Y2Sb4O8BrCl (I4/mmm)

This crystal was derived from InSb2O4Br (P4/mmm; itself a constructed crystal) by replacing 50% of the Br by Cl in an ordered pattern, then replacing In by Bi, then replacing Bi by Y.

Method
The geometry is from r2SCAN (VASP, 520 eV cutoff) under symmetry constraints. Single-point runs followed with the hybrid HSE06 (VASP). Values from PBEsol (VASP) follow a separate relaxation.

Computing times, on virtual CPUs of a shared Intel Xeon server
Method | k-points | One run
r2SCAN (VASP) | 5×5×5 | 3.8 min on 2 CPUs
PBEsol (VASP) | 5×5×5 | 4 min on 1 CPU
TPSS (VASP) | 5×5×5 | 5.5 min on 6 CPUs
DD-RSH-CAM (VASP) | 3×3×3 | 11 min on 16 CPUs
HSE06 (VASP) | 3×3×3 | 9.3 min on 16 CPUs
One run is the wall time to compute the 16-atom cell from scratch, at fixed geometry with those k-points, plus any analysis of its bands, orbitals and charges, which differs between methods. One run of DD-RSH-CAM (VASP) leaves out the run for its permittivity. Semilocal runs correct the energies, forces and stresses of HSE06 (VASP) for a coarse k-mesh, and a single run's time leaves them out.

Spin-orbit coupling is left out of the properties listed below, though the crystal holds Sb. The formation energy's elemental references include the Br2 molecule. The HSE06 k-mesh is coarse, which can put its gap about 0.05 eV off.

Properties
Band gap (eV): r2SCAN gives 1.03, HSE06 gives 1.50, PBEsol gives 0.55
Formation energy (eV/atom): r2SCAN gives −2.240, PBEsol gives −2.139
Volume per atom (Å³): r2SCAN gives 15.93, PBEsol gives 15.50
Mean static permittivity: PBEsol gives 36.2

In r2SCAN the gap is indirect; the valence edge is mainly O p, Br p and Sb s; the conduction edge is mainly Sb p.

Stability
At 0 K, PBEsol finds no imaginary vibration at the zone centre.

Structure
The crystal is tetragonal (I4/mmm). Its primitive cell in POSCAR format:
Y2Sb4O8BrCl
1.0
-3.778 3.778 0
-3.778 -3.778 0
3.778 0 8.9264
O Cl Br Y Sb
8 1 1 2 4
Direct
0.3284 0.8287 0.1571
0.8287 0.3284 0.1571
0.6713 0.1716 0.8429
0.1716 0.6713 0.8429
0.8287 0.8287 0.1571
0.3284 0.3284 0.1571
0.1716 0.1716 0.8429
0.6713 0.6713 0.8429
0.25 0.25 0.5
0.75 0.75 0.5
0 0 0.0001
0.5 0.5 0.9999
0.1369 0.6369 0.2738
0.6369 0.1369 0.2738
0.3631 0.8631 0.7262
0.8631 0.3631 0.7262